Relaxed point defects in BaK12Y13BiS25 (P1)

Each is one defect in a periodic cell, named by the atoms that it adds and removes. Nearby atoms may have rearranged, and its site needn't be the most stable one. Unless it was free, the lattice is the bulk crystal's, which may come from another functional.

One S vacancy (Ba2Bi2K24S49Y26), relaxed in r2SCAN:
103
Lattice="0.0048 9.6881 -11.0184 -9.592 -8.2581 22.0381 12.8101 -8.2562 22.0399" pbc="T T T"
K -0.8 7.649 -7.641
S 1.165 7.021 -5.117
Y 2.663 6.051 -2.948
S 0.435 4.91 -1.761
K -2.194 3.308 -0.86
S 4.115 5.067 -0.872
K -0.005 0.014 0.021
Y 1.887 3.905 0.375
K -4.951 4.598 1.55
K 6.245 4.559 1.556
S -0.322 2.76 1.666
Bi 3.626 3.075 2.724
Y 1.131 1.741 3.828
S 7.997 3.949 4.235
S -3.21 3.952 4.224
S -1.077 0.636 5.082
K -5.766 2.241 5.255
K 5.438 2.245 5.264
S 2.617 0.766 5.999
Y -1.775 2.975 6.376
Y 9.432 2.981 6.387
Y 0.424 -0.323 7.216
S -3.95 1.8 7.63
S 7.259 1.816 7.649
S -1.757 -1.501 8.448
K -6.635 0.228 8.489
K 4.568 0.227 8.484
S -0.298 1.999 8.513
S 10.891 2.01 8.537
S 1.909 -1.304 9.356
Y -2.498 0.833 9.754
Y 8.689 0.829 9.758
Y -0.28 -2.446 10.588
S -4.683 -0.385 10.962
S 6.516 -0.399 10.959
S -2.44 -3.608 11.818
K 3.84 -1.908 11.829
S -1.045 -0.119 11.906
S 10.144 -0.108 11.911
S 1.16 -3.398 12.768
Y -3.231 -1.289 13.134
Y 7.964 -1.298 13.137
Y -1.043 -4.602 13.988
S -5.473 -2.451 14.381
S 5.724 -2.455 14.39
K 0.811 -0.604 14.404
Ba -8.176 -3.88 15.312
Ba 3.013 -3.86 15.328
S -1.788 -2.262 15.297
S 9.411 -2.268 15.299
S 0.417 -5.529 16.173
Y -3.982 -3.418 16.529
Y 7.217 -3.421 16.539
S 2.771 -1.226 16.933
S -6.219 -4.553 17.748
S 4.986 -4.553 17.76
K 0.064 -2.784 17.858
K 11.266 -2.789 17.854
K 2.352 -6.174 18.652
S -2.549 -4.382 18.69
S 8.65 -4.384 18.71
Y 4.273 -2.203 19.096
Y -4.734 -5.551 19.939
Y 6.449 -5.556 19.945
S 2.045 -3.344 20.277
S -6.937 -6.711 21.13
S 4.261 -6.714 21.126
K -0.58 -4.959 21.177
S 5.731 -3.189 21.17
S -3.243 -6.54 22.024
K 1.606 -8.246 22.052
Y 3.497 -4.352 22.408
Y 5.726 -7.787 23.247
Y -5.451 -7.746 23.265
S 1.3 -5.5 23.707
S -7.681 -8.859 24.55
S 3.518 -8.86 24.55
K -1.403 -7.031 24.589
K 9.754 -7.015 24.56
Bi 5.276 -5.2 24.722
S -3.982 -8.704 25.461
S 7.211 -8.71 25.451
Y 2.757 -6.513 25.867
Y -6.193 -9.755 26.696
Y 5.008 -9.756 26.7
S 0.546 -7.615 27.132
K -2.077 -9.209 27.989
K 9.119 -9.215 27.982
S 4.229 -7.487 28.042
S -4.743 -10.761 28.84
S 6.458 -10.759 28.844
Y 2.034 -8.573 29.266
S -0.155 -9.745 30.497
K -2.809 -11.336 31.341
K 8.393 -11.329 31.339
S 3.515 -9.558 31.403
Y 1.323 -10.702 32.631
S -0.835 -11.873 33.859
K 5.449 -10.152 33.867
S 2.769 -11.657 34.806
Y 0.567 -12.862 36.028
S 2.039 -13.788 38.21
K 3.962 -14.431 40.7
